Relaxed structures from a DFT study of S substituting for Si at the coincidence interface of Si-terminated CoSi2(111) with Ti(0001)

They can include metastable forms and reference structures, such as a clean host or a free molecule. Learned potentials proposed many of the starting structures, and made any amorphous part.

A slab (Co35SSi69Ti48, net moment 14.6 μB), relaxed in r2SCAN with the first 33 atoms held:
153
Lattice="9.3964 3.255 0 -7.5171 6.51 0 0 0 35.7" pbc="T T F"
Ti -2.58 3.977 13.349
Ti -0.26 5.552 13.349
Ti -2.784 6.773 13.349
Ti 3.94 2.814 13.506
Ti 2.346 4.963 13.506
Ti 5.004 5.27 13.506
Ti 0.183 2.941 13.698
Ti -5.062 4.899 13.698
Ti -0.744 8.462 13.698
Ti 1.878 1.007 14.305
Ti 7.6 4.387 14.305
Ti 1.812 7.653 14.305
Si -1.721 3.299 15.64
Si 1.962 3.299 15.58
Si 5.573 3.314 15.58
Si -3.801 6.369 15.64
Si 3.755 6.434 15.58
Si -0.102 6.635 15.64
Si 0.005 0.009 15.672
Co 3.778 2.088 16.165
Co -1.875 5.434 16.181
Co 1.797 5.467 16.165
Co 5.714 5.493 16.165
Co 0.105 2.149 16.272
Co -5.709 5.362 16.272
Co -0.02 8.791 16.272
Si 3.763 4.349 17.016
Si 1.924 1.046 17.115
Si -3.763 4.343 17.086
Si 0.015 4.344 17.086
Si 7.544 4.408 17.115
Si -1.876 7.615 17.086
Si 1.822 7.593 17.115
S -2.535 2.905 4.947
Ti -2.046 5.173 6.239
Ti 6.523 3.932 6.414
Ti -0.124 7.575 6.474
Ti -2.898 8.072 6.488
Ti 3.654 4.215 6.634
Ti 2.614 6.979 6.611
Ti 1.806 1.982 6.665
Ti -0.924 2.674 6.687
Ti 0.932 4.758 6.658
Ti -4.99 5.931 6.711
Ti 5.366 6.553 6.754
Ti 1.744 9.7 6.906
Ti 6.154 2.143 8.63
Ti -0.525 5.899 8.586
Ti -3.236 6.363 8.619
Ti 3.286 2.535 8.831
Ti -2.231 3.772 8.796
Ti 5.246 4.696 8.802
Ti 0.608 3.135 8.897
Ti 2.522 5.405 8.858
Ti 1.392 7.952 8.915
Ti 7.939 4.251 8.988
Ti 4.127 7.615 8.952
Ti 1.306 0.488 9.243
Ti 4.827 1.718 11.05
Ti 0.888 4.799 11.067
Ti -1.895 5.457 11.067
Ti 5.479 6.511 11.064
Ti 3.745 4.318 11.151
Ti -0.997 2.683 11.303
Ti -4.635 6.06 11.306
Ti 0.022 7.53 11.293
Ti 1.909 2.167 11.487
Ti 6.573 3.848 11.46
Ti 2.742 7.089 11.473
Ti 0.024 0.018 12.161
Si 3.77 2.167 18.546
Si -1.874 5.433 18.546
Si 1.873 5.435 18.545
Si 5.65 5.444 18.546
Si 0.03 2.181 18.592
Si -5.645 5.413 18.59
Si -0.008 8.705 18.59
Co -3.752 4.348 19.347
Co 3.764 4.348 19.282
Co 0.005 4.355 19.348
Co 1.906 1.087 19.364
Co 7.518 4.367 19.361
Co -1.877 7.598 19.351
Co 1.867 7.587 19.366
Si 0.005 0.006 20.123
Si -1.874 3.276 20.121
Si 1.892 3.267 20.114
Si 5.636 3.265 20.113
Si -3.743 6.509 20.132
Si -0.007 6.512 20.135
Si 3.762 6.509 20.116
Si 3.766 4.348 21.62
Si 1.887 1.091 21.663
Si -3.754 4.345 21.652
Si 7.525 4.348 21.658
Si 0.009 4.352 21.652
Si -1.876 7.601 21.657
Si 1.881 7.601 21.665
Co 0.006 0.006 22.424
Co -1.87 3.262 22.408
Co 1.892 3.266 22.413
Co 5.641 3.263 22.413
Co -3.756 6.511 22.431
Co 0.003 6.52 22.436
Co 3.761 6.511 22.418
Si 0.009 2.179 23.166
Si 3.765 2.175 23.178
Si -5.636 5.425 23.186
Si -1.875 5.427 23.172
Si 1.883 5.43 23.184
Si 5.645 5.432 23.164
Si 0.002 8.69 23.187
Si -1.874 3.26 24.7
Si 1.891 3.26 24.718
Si 5.641 3.255 24.718
Si -7.506 6.509 24.727
Si -3.755 6.518 24.727
Si 0.005 6.523 24.737
Si 3.757 6.511 24.726
Co 0.009 2.177 25.463
Co 3.764 2.174 25.489
Co -5.625 5.423 25.498
Co -1.878 5.428 25.47
Co 1.877 5.423 25.497
Co 5.644 5.425 25.462
Co 0.004 8.695 25.5
Si 7.528 4.356 26.249
Si 1.881 1.085 26.26
Si -3.745 4.332 26.252
Si -0.007 4.338 26.25
Si 3.764 4.348 26.258
Si -1.87 7.595 26.263
Si 1.884 7.596 26.254
Si 0.019 2.166 27.753
Si 3.764 2.173 27.786
Si -5.593 5.399 27.8
Si -1.876 5.445 27.76
Si 1.838 5.407 27.8
Si 5.63 5.419 27.753
Si 0.008 8.734 27.801
Co 1.889 1.075 28.55
Co -3.707 4.31 28.527
Co -0.045 4.314 28.526
Co 3.752 4.345 28.546
Co 7.527 4.402 28.526
Co 1.882 7.596 28.53
Co -1.868 7.609 28.552
Si 1.89 3.253 29.171
Si 5.638 3.256 29.173
Si -3.754 6.517 29.174
Si 0.018 6.525 29.159
Si 3.742 6.518 29.157
Si 1.891 9.745 29.159

A slab (Co35SSi69Ti48, net moment 16.5 μB), relaxed in r2SCAN with the first 33 atoms held:
153
Lattice="9.3964 3.255 0 -7.5171 6.51 0 0 0 35.7" pbc="T T F"
Ti -2.58 3.977 13.349
Ti -0.26 5.552 13.349
Ti -2.784 6.773 13.349
Ti 3.94 2.814 13.506
Ti 2.346 4.963 13.506
Ti 5.004 5.27 13.506
Ti 0.183 2.941 13.698
Ti -5.062 4.899 13.698
Ti -0.744 8.462 13.698
Ti 1.878 1.007 14.305
Ti 7.6 4.387 14.305
Ti 1.812 7.653 14.305
Si -1.721 3.299 15.64
Si 1.962 3.299 15.58
Si 5.573 3.314 15.58
Si -3.801 6.369 15.64
Si 3.755 6.434 15.58
Si -0.102 6.635 15.64
Si 0.005 0.009 15.672
Co 3.778 2.088 16.165
Co -1.875 5.434 16.181
Co 1.797 5.467 16.165
Co 5.714 5.493 16.165
Co 0.105 2.149 16.272
Co -5.709 5.362 16.272
Co -0.02 8.791 16.272
Si 3.763 4.349 17.016
Si 1.924 1.046 17.115
Si -3.763 4.343 17.086
Si 0.015 4.344 17.086
Si 7.544 4.408 17.115
Si -1.876 7.615 17.086
Si 1.822 7.593 17.115
Ti 4.751 1.665 6.5
Ti 3.768 4.344 6.509
Ti 0.955 4.83 6.501
Ti -1.874 5.429 6.533
Ti 5.592 6.536 6.501
Ti 1.884 2.104 6.629
Ti -0.949 2.658 6.593
Ti 6.648 3.835 6.629
Ti -4.734 6.016 6.591
Ti 2.767 7.094 6.625
Ti 0.067 7.613 6.588
Ti 0.007 0.005 6.837
Ti -2.202 3.781 8.727
Ti -0.28 5.967 8.725
Ti -3.136 6.54 8.727
Ti 6.269 2.171 8.761
Ti 3.42 2.723 8.752
Ti 0.634 3.264 8.765
Ti -5.001 4.343 8.763
Ti 5.344 4.855 8.754
Ti 2.535 5.455 8.751
Ti 1.556 0.583 9.028
Ti 8.128 4.312 9.031
Ti 1.612 8.136 9.024
Ti 4.796 1.744 11.083
Ti 3.764 4.349 11.101
Ti 0.992 4.76 11.082
Ti -1.874 5.433 11.13
Ti 5.505 6.544 11.082
Ti -0.97 2.744 11.266
Ti -4.654 5.996 11.267
Ti 0.004 7.561 11.266
Ti 1.921 2.112 11.479
Ti 6.623 3.871 11.482
Ti 2.75 7.064 11.479
Ti 0.005 0.012 12.132
Si 3.77 2.167 18.546
Si -1.874 5.433 18.547
Si 1.873 5.435 18.545
Si 5.651 5.444 18.546
Si 0.03 2.181 18.592
Si -5.645 5.413 18.59
Si -0.008 8.706 18.59
Co -3.751 4.348 19.348
Co 3.765 4.348 19.28
Co 0.005 4.355 19.348
Co 1.907 1.086 19.363
Co 7.519 4.368 19.361
Co -1.877 7.598 19.35
Co 1.867 7.588 19.364
Si 0.007 0.006 20.12
Si -1.872 3.276 20.119
Si 1.892 3.267 20.11
Si 5.637 3.266 20.109
Si -3.743 6.509 20.128
Si -0.006 6.513 20.132
Si 3.762 6.509 20.112
Si 3.765 4.348 21.619
Si 1.889 1.091 21.663
Si -3.754 4.345 21.655
Si 0.009 4.353 21.655
Si 7.526 4.35 21.66
Si -1.876 7.604 21.657
Si 1.882 7.602 21.665
Co 0.008 0.008 22.419
Co -1.869 3.264 22.41
Co 1.89 3.265 22.409
Co 5.641 3.267 22.408
Co -3.754 6.511 22.426
Co 0.002 6.521 22.431
Co 3.762 6.509 22.413
Si 0.008 2.179 23.176
Si 3.765 2.176 23.173
Si -5.635 5.424 23.185
Si -1.874 5.428 23.182
Si 1.882 5.43 23.183
Si 5.644 5.434 23.172
Si 0.003 8.693 23.186
Si -1.873 3.261 24.702
Si 1.884 3.259 24.713
Si 5.641 3.262 24.713
Si -7.503 6.512 24.724
Si -3.751 6.514 24.723
Si 0.002 6.526 24.733
Si 3.755 6.508 24.723
Co 0.007 2.179 25.477
Co 3.765 2.175 25.476
Co -5.622 5.419 25.489
Co -1.877 5.427 25.484
Co 1.871 5.424 25.488
Co 5.645 5.429 25.475
Co 0.006 8.701 25.49
Si 1.896 1.076 26.256
Si -3.75 4.337 26.276
Si 0 4.342 26.276
Si 3.749 4.34 26.254
Si 7.527 4.351 26.274
Si -1.869 7.614 26.259
Si 1.884 7.598 26.266
Si 0.063 2.141 27.732
Si 5.587 5.396 27.73
Si -1.873 5.494 27.737
Si 3.764 2.173 27.782
Si -5.588 5.398 27.798
Si 1.836 5.407 27.798
Si 0.01 8.738 27.798
Co 1.884 7.599 28.544
Co 1.888 1.074 28.553
Co -3.657 4.284 28.583
Co -0.09 4.288 28.584
Co 3.752 4.348 28.55
Co 7.525 4.457 28.582
Co -1.864 7.607 28.556
Si 1.884 3.256 29.193
Si 5.641 3.262 29.195
Si -3.75 6.515 29.196
Si 0.018 6.521 29.184
Si 3.75 6.522 29.18
Si 1.884 9.755 29.181
S -1.873 3.259 29.371
